Relaxed structures: amorphous SiO2/HfO2 with an oxide layer of 75% Sn and 25% Ta

Each slab has the added oxide between SiO2 below and HfO2 above. Learned potentials melted, quenched and relaxed it. DFT then relaxed only its middle, for up to 12 steps.

A slab (Hf24O113Si24Sn6Ta2), relaxed in r2SCAN:
169
Lattice="10.5 0 0 0 10.5 0 0 0 30" pbc="T T F"
O 2.17 0.05 5.507
O 4.675 0.869 5.532
O 9.89 1.242 5.467
O 7.197 1.579 5.71
O 4.207 8.718 5.869
O 5.341 3.475 5.988
Si 3.661 10.243 6.137
Si 0.76 0.581 6.16
O 4.379 6.017 6.246
Si 5.706 1.906 6.252
O 2.787 3.875 6.349
Si 8.631 1.666 6.46
Si 4.265 4.461 6.701
Si 4.683 7.5 6.859
O 0.191 9.733 6.867
O 8.65 3.185 7.049
O 0.354 4.46 7.017
O 1.183 1.843 7.085
O 6.298 7.531 7.121
Si 1.56 3.396 7.296
O 8.454 5.859 7.424
O 8.646 0.603 7.702
Si 9.352 4.511 7.653
O 3.704 10.429 7.762
O 5.608 1.663 7.869
Si 7.62 7.162 8.008
O 8.622 8.437 8.005
Si 9.533 9.768 8.009
O 3.813 7.754 8.215
O 4.452 4.374 8.326
Si 4.726 0.668 8.792
O 2.054 3.38 8.842
O 2.379 5.759 8.845
O 1.282 8.122 8.966
O 9.582 4.357 9.249
Si 2.639 7.273 9.211
Si 3.162 4.427 9.308
O 6.953 6.74 9.369
O 5.933 10.209 9.417
O 10.099 9.962 9.528
O 3.94 1.211 10.118
Si 0.826 9.141 10.152
O 2.091 10.049 10.488
O 3.51 4.299 10.842
Si 9.676 4.957 10.771
Si 7.272 7.017 10.894
O 2.731 7.255 10.877
O 0.623 5.641 11.049
Si 6.221 9.928 11.002
Si 3.399 0.115 11.236
O 8.636 6.177 11.179
O 7.233 8.626 11.187
O 0.419 8.291 11.508
O 4.673 9.633 11.507
O 5.995 6.372 11.595
Si 1.351 6.919 11.737
O 9.473 3.7 11.791
O 6.893 0.621 11.872
O 5.34 3.055 12.209
Si 3.98 3.925 12.336
O 2.87 0.532 12.694
O 2.849 3.108 13.142
O 4.154 5.385 13.079
Si 5.416 6.391 13.075
O 1.544 6.658 13.305
Sn 6.355 1.859 13.374
Si 9.546 3.346 13.38
O 5.178 7.923 13.579
O 0.149 2.224 13.86
O 8.109 2.719 13.884
O 6.566 5.72 14.007
Hf 2.061 1.583 14.092
O 10.058 4.717 14.134
O 7.62 8.875 14.216
O 5.596 0.182 14.27
Si 5.96 9.094 14.423
Sn 9.498 9.45 14.429
O 0.882 10.126 14.648
O 5.498 3.313 14.907
Ta 0.978 5.746 14.968
O 2.215 4.43 15.241
O 10.29 7.846 15.195
Si 6.133 4.793 15.258
O 8.876 0.33 15.714
O 3.369 1.639 15.738
O 4.758 5.521 15.909
O 5.444 8.719 15.971
O 2.236 7.14 16.053
O 7.379 4.744 16.229
Sn 3.725 3.603 16.298
Hf 1.185 8.936 16.397
O 0.099 5.561 16.633
Sn 9.496 1.962 16.729
O 3.105 9.37 16.822
O 0.888 1.191 16.877
Sn 4.131 7.384 16.857
O 7.941 7.861 16.918
O 6.511 0.562 16.974
Sn 4.638 0.17 17.123
Hf 8.575 6.04 17.194
Hf 7.995 9.784 17.462
O 5.017 3.286 17.688
O 2.182 3.522 17.751
O 9.309 3.618 17.752
O 10.287 9.21 17.781
O 8.979 1.025 18.362
O 4.395 6.247 18.43
Ta 1.787 1.718 18.459
O 3.558 1.039 18.593
O 5.034 9.333 18.706
Hf 0.529 4.686 18.775
O 7.372 5.63 18.824
O 9.812 6.327 18.779
Hf 5.863 4.311 19.119
O 8.021 9.542 19.389
O 0.565 2.688 19.502
O 2.421 8.07 19.5
O 1.464 0.141 19.666
O 7.058 2.934 19.805
Hf 10.103 9.662 19.831
O 1.835 5.328 19.963
Hf 8.926 2.544 20.127
Hf 3.354 9.73 20.139
Hf 3.405 6.433 20.255
Hf 8.556 6.409 20.4
Hf 6.297 9.303 20.474
O 9.581 4.441 20.576
O 4.727 4.75 20.641
O 4.929 0.389 20.826
O 9.649 0.808 20.846
O 7.073 7.559 20.765
O 9.922 7.936 20.793
O 4.57 8.117 20.867
O 3.334 2.619 22.436
O 8.585 2.612 22.433
O 3.327 6.128 22.441
O 8.578 6.122 22.433
O 3.325 9.625 22.438
O 8.575 9.623 22.431
O 0.612 2.62 22.625
O 5.861 2.62 22.625
O 0.605 6.122 22.632
O 5.853 6.123 22.634
O 0.603 9.623 22.631
O 5.852 9.621 22.633
Hf 4.74 0.872 22.92
Hf 9.99 0.872 22.917
Hf 4.745 4.369 22.921
Hf 9.996 4.368 22.916
Hf 4.738 7.873 22.926
Hf 9.99 7.873 22.918
Hf 2.077 2.62 24.019
Hf 7.329 2.617 24.016
Hf 2.076 6.122 24.022
Hf 7.328 6.12 24.018
Hf 2.073 9.623 24.022
Hf 7.326 9.621 24.018
O 0.926 0.875 24.447
O 3.369 0.873 24.394
O 6.178 0.873 24.446
O 8.619 0.867 24.391
O 0.932 4.369 24.445
O 3.372 4.371 24.39
O 6.184 4.368 24.446
O 8.623 4.366 24.384
O 0.926 7.872 24.445
O 3.367 7.877 24.398
O 6.179 7.871 24.448
O 8.619 7.872 24.388

A slab (Hf24O113Si24Sn6Ta2), relaxed in r2SCAN:
169
Lattice="10.5 0 0 0 10.5 0 0 0 30" pbc="T T F"
O 2.688 8.373 5.423
O 8.114 7.74 5.52
O 5.634 8.903 5.462
O 0.233 7.231 5.744
O 8.917 5.226 5.755
O 9.83 2.774 5.967
O 2.514 5.866 6.093
Si 4.132 8.754 6.125
O 1.936 1.716 6.243
O 7.098 3.295 6.171
Si 9.237 6.753 6.183
Si 1.753 7.309 6.27
Si 7.04 8.724 6.267
O 4.581 2.198 6.432
O 4.945 4.82 6.413
Si 8.638 3.799 6.468
O 7.721 10.191 6.486
O 3.812 10.216 6.732
O 10.269 0.332 6.839
Si 0.407 1.832 6.794
Si 5.612 3.394 6.836
Si 3.354 1.25 6.944
Si 3.883 5.871 6.988
O 4.424 7.41 7.013
Si 8.854 0.055 7.598
O 9.16 6.843 7.806
O 6.888 8.104 7.788
O 1.863 7.658 7.89
O 8.757 3.938 8.095
O 0.353 2.418 8.333
O 8.46 1.379 8.448
O 5.71 3.415 8.441
O 3.043 1.366 8.512
O 3.432 5.638 8.543
O 9.001 9.326 8.643
Si 8.254 7.881 8.66
Si 9.342 2.672 8.926
Si 2.546 6.866 9.168
O 3.471 8.077 9.749
Si 2.723 1.68 10.044
Si 5.569 2.87 9.981
O 6.473 1.51 10.174
O 8.253 7.638 10.248
O 1.669 6.267 10.405
O 4.128 2.328 10.54
O 1.692 2.853 10.474
O 9.507 2.988 10.491
O 2.054 0.309 10.665
O 5.988 4.181 10.838
O 5.229 9.67 10.93
O 5.426 6.912 10.954
Si 4.476 8.227 10.992
Si 6.359 0.31 11.278
O 10.212 9.345 11.322
Si 0.355 2.843 11.408
Si 8.707 8.673 11.459
O 7.727 9.978 11.475
Si 5.505 5.464 11.727
Si 0.849 10.443 11.736
O 0.21 1.388 12.129
Sn 2.087 5.398 12.135
O 4.008 5.075 12.255
O 0.624 4.099 12.383
O 3.561 8.122 12.356
O 5.992 1.194 12.607
O 8.569 7.7 12.743
O 6.656 5.698 12.834
O 1.608 9.823 13.014
Si 2.997 9.155 13.464
Si 7.586 6.745 13.677
O 4.154 10.233 13.739
O 1.779 6.292 13.818
Ta 5.21 1.243 14.327
O 6.594 7.774 14.429
O 3.788 2.51 14.488
O 8.431 5.876 14.725
O 7.029 10.49 14.813
O 2.65 8.544 14.945
O 6.45 2.266 15.441
Sn 1.413 6.798 15.633
O 1.146 2.347 15.711
Si 7.603 1.19 15.848
O 9.076 1.778 15.811
Sn 6.818 8.856 16.04
O 4.386 0.666 16.119
O 10.256 7.646 16.117
Ta 2.906 2.178 16.172
O 0.359 5.002 16.411
Sn 9.077 6.089 16.582
Sn 3.443 9.364 16.652
O 5.095 8.414 16.784
Sn 10.167 3.037 16.895
O 7.431 0.226 17.176
O 2.249 0.42 17.239
O 3.109 3.692 17.154
O 8.478 4.213 17.234
O 7.751 7.539 17.207
O 2.401 7.634 17.224
O 1.17 2.494 18.674
O 9.146 2.239 18.798
O 9.218 6.078 18.882
O 6.597 2.309 18.997
O 1.383 5.704 19.011
O 3.901 5.731 19.036
O 3.486 9.331 18.973
O 3.783 2.226 19.117
O 6.672 5.751 19.058
O 6.451 9.268 19.058
O 8.994 9.322 19.064
Hf 7.629 0.486 19.241
Hf 7.709 4.004 19.189
Hf 2.584 4.051 19.219
Hf 2.622 7.298 19.203
Hf 2.537 0.694 19.255
Hf 7.676 7.579 19.307
O 0.978 7.79 20.323
O 0.916 0.462 20.375
Hf 10.356 2.338 20.433
Hf 10.422 5.827 20.442
Hf 5.05 9.272 20.528
Hf 5.198 2.298 20.567
Hf 5.23 5.744 20.557
Hf 10.189 9.314 20.593
O 1.027 3.983 20.721
O 6.21 0.521 20.767
O 6.293 4.008 20.816
O 9 4.065 20.809
O 6.228 7.54 20.809
O 3.68 0.482 20.993
O 8.935 0.631 20.963
O 3.742 4.028 20.964
O 8.984 7.531 21.007
O 3.715 7.551 20.958
O 4.855 2.302 22.638
O 10.106 2.294 22.64
O 4.861 5.794 22.638
O 10.11 5.797 22.638
O 4.86 9.292 22.641
O 10.109 9.294 22.64
O 2.33 2.295 22.835
O 7.58 2.295 22.834
O 2.336 5.797 22.83
O 7.585 5.796 22.837
O 2.333 9.296 22.836
O 7.583 9.294 22.832
Hf 3.446 0.546 23.125
Hf 8.697 0.545 23.124
Hf 3.449 4.046 23.122
Hf 8.697 4.045 23.124
Hf 3.452 7.546 23.124
Hf 8.701 7.545 23.125
Hf 0.86 2.294 24.224
Hf 6.109 2.296 24.222
Hf 0.867 5.795 24.22
Hf 6.114 5.795 24.224
Hf 0.864 9.293 24.224
Hf 6.117 9.293 24.222
O 7.26 0.544 24.647
O 10.069 0.546 24.597
O 4.82 0.551 24.593
O 2.01 4.046 24.645
O 4.817 4.048 24.599
O 7.259 4.044 24.648
O 10.07 4.048 24.595
O 2.017 7.544 24.647
O 4.825 7.544 24.598
O 7.266 7.547 24.649
O 10.076 7.547 24.598
O 2.01 0.544 24.651

A slab (Hf24O113Si24Sn6Ta2), relaxed in r2SCAN:
169
Lattice="10.5 0 0 0 10.5 0 0 0 30" pbc="T T F"
O 8.064 9.692 5.449
O 6.904 7.275 5.69
O 8.141 2.042 5.89
O 1.685 6.778 5.96
O 9.667 7.594 5.965
O 1.143 9.414 5.954
O 4.306 6.373 6.087
Si 8.178 8.204 6.154
O 1.596 1.596 6.268
O 2.412 4.269 6.328
Si 8.206 0.493 6.444
Si 0.683 7.931 6.488
O 10.346 3.455 6.643
Si 2.838 5.842 6.614
Si 5.647 7.048 6.742
Si 0.858 0.258 6.836
Si 1.409 3.101 6.901
O 9.749 0.4 6.958
Si 8.802 3.103 6.967
O 8.108 4.556 7.142
O 6.993 0.261 7.539
O 5.395 8.51 7.472
O 7.948 8.412 7.775
O 6.148 6.028 7.891
O 0.767 7.976 8.118
O 2.857 6.079 8.208
Si 6.639 9.309 8.207
O 8.52 2.298 8.363
O 1.36 10.481 8.359
O 1.627 2.932 8.488
Si 7.375 5.182 8.459
Si 0.899 9.18 9.209
O 5.883 1.67 9.365
O 6.852 3.969 9.393
O 8.359 6.048 9.413
Si 7.337 2.424 9.509
O 4.191 10.101 9.682
Si 2.977 5.962 9.806
O 6.59 9.314 9.778
Si 2.324 3.026 9.943
O 9.979 9.569 9.92
O 3.238 4.383 10.062
O 4.004 7.195 10.07
Si 4.74 1.024 10.308
O 2.075 8.884 10.346
O 3.37 1.882 10.353
Si 3.727 8.757 10.482
O 8.047 1.929 10.873
O 1.017 2.913 10.927
O 1.789 6.208 10.934
Si 8.241 6.469 10.967
O 6.81 7.156 11.293
O 9.373 7.567 11.314
Si 6.443 8.722 11.268
Si 9.386 9.171 11.383
O 4.87 8.79 11.726
O 5.396 0.804 11.784
O 7.803 9.543 11.882
O 8.436 5.243 11.974
O 10.475 9.77 12.397
Sn 7.088 1.514 12.535
Si 0.826 3.018 12.533
Si 1.659 5.834 12.502
O 6.274 3.304 12.711
O 1.903 4.226 12.838
O 0.179 6.114 13.06
O 1.086 1.574 13.212
O 9.929 3.58 13.162
Si 9.402 5.133 13.265
Si 0.992 10.453 13.442
O 2.713 6.512 13.545
O 2.508 9.832 13.451
O 8.42 0.945 13.832
Si 5.659 3.834 14.092
O 4.061 3.752 14.283
O 6.088 5.368 14.427
O 8.704 5.66 14.619
O 5.589 10.266 14.73
O 0.393 10.099 14.901
Sn 2.907 5.152 14.963
Sn 3.671 10.208 14.991
O 6.265 2.801 15.188
Sn 9.215 0.343 15.523
O 1.364 4.158 15.646
O 2.69 1.187 15.751
Ta 7.243 5.941 15.872
O 6.601 7.679 15.95
Hf 6.429 9.708 16.47
O 7.615 0.927 16.594
Hf 1.568 2.492 16.634
O 4.108 9.055 16.644
O 8.365 4.071 16.747
O 3.445 5.93 16.698
O 8.633 9.207 16.667
O 10.236 1.536 16.776
Hf 6.796 2.749 17.016
O 6.028 4.867 17.005
O 5.238 1.056 17.378
O 3.314 3.211 17.54
O 8.441 6.494 17.474
Hf 4.307 4.951 18.136
Sn 9.372 8.178 18.266
Hf 9.284 4.758 18.362
O 1.917 1.458 18.511
O 0.376 3.389 18.512
Hf 4.294 8.485 18.526
O 6.097 9.411 18.467
O 0.255 9.741 18.527
Ta 3.928 1.636 18.633
O 5.533 3.14 18.724
O 0.064 6.53 18.705
Hf 9.935 1.312 18.79
O 5.205 6.692 18.833
O 8.323 2.705 18.948
O 3.546 10.295 19.428
O 2.612 7.987 19.511
O 8.551 0.192 19.581
O 2.718 5.041 19.59
O 8.069 8.055 19.811
O 7.988 5.031 19.873
Sn 1.611 9.829 20.078
Hf 1.703 3.219 20.155
Hf 1.4 6.485 20.213
O 3.542 2.486 20.275
Hf 6.822 3.204 20.278
Hf 6.681 6.589 20.256
Hf 6.923 9.946 20.254
O 0.552 1.296 20.612
O 6.038 1.279 20.63
O 0.413 4.753 20.787
O 5.656 4.82 20.781
O 0.456 8.317 20.803
O 5.623 8.332 20.788
O 1.647 3.059 22.375
O 6.903 3.056 22.383
O 6.902 6.55 22.379
O 1.651 6.555 22.375
O 1.647 10.053 22.374
O 6.896 10.059 22.381
O 4.372 3.055 22.568
O 9.623 3.06 22.579
O 4.375 6.555 22.576
O 9.624 6.559 22.571
O 4.371 10.058 22.576
O 9.617 10.056 22.566
Hf 0.233 1.306 22.855
Hf 5.487 1.308 22.866
Hf 0.238 4.81 22.86
Hf 5.489 4.805 22.863
Hf 0.237 8.309 22.856
Hf 5.485 8.307 22.863
Hf 2.899 3.055 23.959
Hf 8.151 3.057 23.969
Hf 2.899 6.555 23.962
Hf 8.152 6.556 23.964
Hf 2.896 10.055 23.961
Hf 8.15 10.055 23.963
O 1.6 1.306 24.327
O 6.853 1.31 24.342
O 1.601 4.811 24.337
O 6.854 4.806 24.341
O 1.604 8.308 24.331
O 6.856 8.305 24.333
O 4.042 1.31 24.387
O 9.295 1.301 24.383
O 4.044 4.801 24.382
O 9.297 4.811 24.387
O 4.045 8.305 24.387
O 9.298 8.308 24.384

A slab (Hf24O113Si24Sn6Ta2), relaxed in r2SCAN:
169
Lattice="10.5 0 0 0 10.5 0 0 0 30" pbc="T T F"
O 3.106 8.949 5.427
O 0.48 10.253 5.456
O 5.95 8.423 5.578
O 4.925 0.256 5.907
O 8.492 9.428 6.014
Si 4.584 9.181 6.104
Si 1.683 9.349 6.15
O 8.967 1.576 6.156
Si 9.61 0.079 6.334
O 7.892 6.78 6.253
Si 7.364 8.308 6.422
O 0.907 7.991 6.543
O 6.48 2.259 6.67
O 8.209 4.13 6.846
O 10.202 5.732 6.965
Si 5.309 1.259 7.111
Si 8.014 2.541 7.078
Si 8.597 5.654 7.197
O 3.987 2.076 7.48
O 2.145 10.183 7.462
Si 0.682 6.831 7.621
O 4.511 8.769 7.699
O 10.131 0.107 7.892
O 2.105 6.207 7.993
O 7.072 8.589 8.005
O 5.833 0.377 8.374
O 1.533 2.036 8.44
Si 1.116 0.447 8.455
O 8.243 2.182 8.65
Si 5.747 9.278 8.644
Si 3.064 2.583 8.678
O 3.358 4.165 8.745
O 8.265 6.064 8.746
O 0.012 7.313 9.026
Si 2.675 5.5 9.313
O 4.048 6.284 9.839
Si 9.122 6.935 9.816
O 3.533 1.848 10.043
O 2.926 8.56 10.002
O 1.071 10.327 9.958
O 5.496 8.654 10.073
Si 8.222 1.736 10.22
O 8.153 8.093 10.335
O 7.962 0.152 10.546
Si 4.221 7.739 10.492
O 1.678 5.597 10.579
O 9.726 2.074 10.805
O 6.957 2.499 10.939
Si 1.937 9.388 10.955
O 9.739 6.258 11.158
Si 7.957 9.276 11.409
Si 3.177 1.54 11.595
Si 0.78 6.49 11.63
O 1.159 8.139 11.743
O 2.863 10.437 11.825
O 1.763 2.388 11.877
Si 0.182 1.956 12.136
O 4.378 7.724 12.1
O 4.603 1.918 12.338
Si 6.137 2.536 12.356
O 9.199 9.112 12.414
O 6.645 9.171 12.356
O 0.387 0.469 12.722
O 6.009 4.083 12.822
O 0.897 5.848 13.087
Si 5.493 8.347 13.13
O 9.719 2.67 13.273
O 7.153 1.762 13.4
O 3.326 5.529 13.839
O 6.082 7.061 13.91
Ta 10.224 9.593 13.909
Sn 5.226 5.307 14.089
Si 8.553 2.004 14.2
O 4.751 9.346 14.18
Si 1.801 5.257 14.308
O 1.585 3.666 14.52
O 1.484 9.201 14.677
O 9.197 0.535 14.765
O 2.964 1.008 14.832
O 9.259 8.335 14.918
Ta 3.252 9.69 15.304
O 8.293 2.704 15.623
O 1.27 5.97 15.659
Sn 2.157 2.427 15.905
O 5.498 5.152 15.984
O 3.576 7.753 16.102
O 0.492 1.714 16.651
Sn 8.786 8.357 16.801
O 7.153 7.352 16.929
Hf 9.115 1.49 17.015
O 3.515 3.205 17.01
Hf 5.25 6.782 17.065
Sn 1.89 7.07 17.134
O 3.507 10.109 17.083
O 7.849 10.164 17.193
O 0.254 8.479 17.265
O 3.479 6.009 17.976
O 8.901 3.003 18.527
Hf 3.834 4.104 18.73
O 1.047 6.03 18.679
O 5.322 8.28 18.693
O 9.562 0.543 18.799
O 5.648 3.089 18.842
O 5.748 5.626 18.803
O 2.146 8.309 18.821
O 5.497 0.313 18.976
O 1.835 3.409 19.033
O 8.909 5.537 19.024
O 8.867 8.483 18.969
O 1.945 0.366 19.083
Sn 7.038 9.48 19.095
Hf 0.37 9.491 19.218
Hf 3.713 9.68 19.161
Sn 0.087 4.349 19.282
Hf 7.259 4.251 19.306
Hf 5.494 1.717 20.422
O 3.755 2.783 20.43
Hf 2.007 6.853 20.416
Hf 5.347 6.89 20.437
Hf 9.033 1.571 20.462
Hf 1.954 1.805 20.466
Hf 8.931 6.974 20.481
O 0.254 8.039 20.627
O 7.083 7.993 20.587
O 0.089 2.826 20.681
O 7.332 2.781 20.689
O 3.718 8.099 20.668
O 7.365 0.22 20.752
O 3.656 5.505 20.753
O 3.763 0.327 20.896
O 7.189 5.488 20.933
O 0.189 0.243 20.966
O 0.241 5.526 20.962
O 1.97 1.402 22.55
O 5.471 1.402 22.554
O 8.971 1.403 22.553
O 5.471 6.65 22.556
O 1.972 6.654 22.559
O 8.975 6.654 22.556
O 1.974 4.126 22.748
O 5.474 9.373 22.748
O 5.473 4.123 22.75
O 8.974 4.127 22.753
O 1.974 9.375 22.752
O 8.973 9.375 22.75
Hf 0.224 5.242 23.041
Hf 3.724 5.24 23.039
Hf 7.224 5.239 23.038
Hf 0.222 10.489 23.035
Hf 3.725 10.488 23.034
Hf 7.225 10.489 23.037
Hf 1.974 2.651 24.136
Hf 5.473 2.651 24.14
Hf 8.973 2.651 24.139
Hf 1.972 7.904 24.144
Hf 5.473 7.902 24.14
Hf 8.973 7.903 24.141
O 0.223 1.356 24.506
O 3.723 1.356 24.504
O 7.224 1.355 24.511
O 0.222 6.608 24.515
O 3.725 6.606 24.512
O 7.224 6.607 24.509
O 0.226 3.797 24.563
O 3.723 3.797 24.564
O 7.222 3.797 24.565
O 3.724 9.048 24.564
O 7.221 9.048 24.564
O 0.223 9.05 24.563

A slab (Hf24O113Si24Sn6Ta2), relaxed in r2SCAN:
169
Lattice="10.5 0 0 0 10.5 0 0 0 29" pbc="T T F"
O 5.563 3.87 5.179
O 8.309 4.967 5.193
O 2.836 3.386 5.413
O 0.028 6.51 5.452
O 0.514 9.245 5.568
O 0.252 3.848 5.676
O 1.137 1.319 5.871
Si 7.028 4.199 5.88
Si 9.777 5.136 5.915
O 6.629 0.207 6.073
O 9.182 0.542 6.092
O 7.637 2.713 6.089
Si 1.472 2.885 6.149
Si 4.324 3.213 6.055
O 4.456 1.588 6.184
O 4.326 9.26 6.232
Si 0.607 7.782 6.282
Si 0.201 0.11 6.403
Si 5.103 0.162 6.625
Si 7.81 1.194 6.589
O 2.194 7.564 6.601
O 6.644 5.121 7.176
Si 3.623 8.075 7.171
O 4.559 6.758 7.385
O 4.365 4.037 7.477
O 9.522 5.233 7.502
O 10.154 7.907 7.606
O 1.792 2.909 7.741
Si 5.218 5.362 7.944
O 0.399 10.289 8.025
O 5.194 0.178 8.233
O 7.838 1.337 8.19
O 3.38 8.829 8.597
Si 10.381 8.952 8.838
Si 9.679 5.086 9.104
Si 0.998 2.731 9.166
O 10.156 1.816 9.3
Si 4.55 9.666 9.338
Si 8.822 0.877 9.424
O 0.484 4.229 9.467
O 5.385 5.557 9.542
O 9.056 9.729 9.464
O 9.989 6.524 9.792
O 8.39 4.513 9.933
O 5.7 8.664 9.947
O 0.922 8.571 9.982
O 2.1 2.299 10.255
O 3.794 10.433 10.519
O 2.051 6.351 10.697
Si 0.66 7.155 10.706
Sn 5.838 6.957 10.849
O 8.124 1.225 10.86
O 3.434 4.235 11.489
Si 8.245 4.908 11.527
O 7.532 6.391 11.574
Si 2.599 2.833 11.699
O 5.857 0.426 11.949
Si 2.959 5.717 11.878
Si 4.256 0.343 12.002
O 4.237 6.783 12.11
Si 7.428 0.625 12.178
O 9.717 4.888 12.177
O 0.045 7.415 12.152
O 3.637 1.78 12.347
O 7.283 3.942 12.434
O 8.131 9.734 12.627
O 1.34 3.034 12.673
O 3.722 9.754 13.078
O 2.137 5.73 13.241
O 6.19 8.203 13.255
O 7.5 1.532 13.541
Sn 0.541 4.575 13.616
Si 0.074 7.656 13.722
Si 7.606 8.78 13.848
Sn 4.3 8.109 13.924
O 1.335 8.61 13.966
O 8.991 7.902 14.156
O 9.982 1.366 14.3
Ta 7.366 3.315 14.255
O 8.808 4.411 14.692
O 0.149 6.31 14.689
O 4.298 6.425 14.938
O 2.044 1.169 15.004
O 5.86 4.128 15.002
Si 0.667 1.98 15.223
O 7.045 6.789 15.232
O 7.429 9.63 15.221
O 0.867 3.589 15.332
Sn 1.807 9.808 15.47
Hf 8.763 0.588 15.712
O 3.569 8.871 15.714
Hf 8.898 6.167 15.856
O 7.583 2.273 16.028
Ta 5.684 5.826 16.016
O 10.395 9.507 16.073
O 10.385 1.704 16.67
O 7.459 5.186 17.088
O 9.945 5.303 17.364
O 5.444 7.277 17.441
O 8.802 7.663 17.412
O 5.085 4.721 17.63
O 2.018 9.992 17.587
O 2.107 2.22 17.699
O 5.195 2.184 17.719
O 1.788 7.553 17.728
O 8.547 10.39 17.708
Hf 6.957 3.282 17.847
O 5.447 9.799 17.782
Hf 0.345 3.424 17.869
O 2.074 4.71 17.856
Hf 3.67 8.598 17.918
Hf 0.137 8.706 17.993
Sn 7.158 8.755 18.07
O 8.871 2.975 18.321
Sn 3.615 3.362 18.253
Hf 8.888 5.869 19.115
Hf 1.932 0.807 19.224
Hf 1.784 6.103 19.24
Hf 5.35 0.745 19.264
Hf 8.907 1.106 19.345
Hf 5.429 6.018 19.293
O 3.684 7.128 19.329
O 7.016 1.897 19.426
O 7.185 7.159 19.369
O 10.442 7.183 19.408
O 0.283 1.966 19.453
O 7.061 4.618 19.635
O 3.602 9.816 19.616
O 0.129 9.938 19.579
O 3.639 1.86 19.702
O 0.142 4.653 19.703
O 3.756 4.651 19.793
O 7.141 9.897 19.757
O 1.882 0.523 21.351
O 5.387 0.521 21.35
O 8.885 0.525 21.351
O 1.891 5.774 21.364
O 5.39 5.773 21.364
O 8.893 5.778 21.37
O 1.891 8.494 21.548
O 5.389 8.492 21.549
O 1.886 3.247 21.556
O 5.389 3.246 21.553
O 8.889 3.25 21.559
O 8.89 8.497 21.557
Hf 3.639 4.362 21.845
Hf 7.138 4.364 21.85
Hf 0.141 9.612 21.833
Hf 3.64 9.61 21.831
Hf 7.138 9.61 21.835
Hf 0.139 4.365 21.852
Hf 1.885 1.772 22.939
Hf 5.387 1.772 22.938
Hf 8.886 1.772 22.94
Hf 1.892 7.027 22.946
Hf 5.389 7.026 22.947
Hf 8.892 7.029 22.953
O 0.134 0.477 23.308
O 3.637 0.479 23.302
O 7.135 0.477 23.307
O 0.147 5.731 23.328
O 3.642 5.731 23.319
O 7.14 5.731 23.325
O 0.136 2.919 23.373
O 3.636 2.92 23.368
O 7.135 2.919 23.372
O 0.144 8.175 23.366
O 3.64 8.175 23.367
O 7.138 8.174 23.368
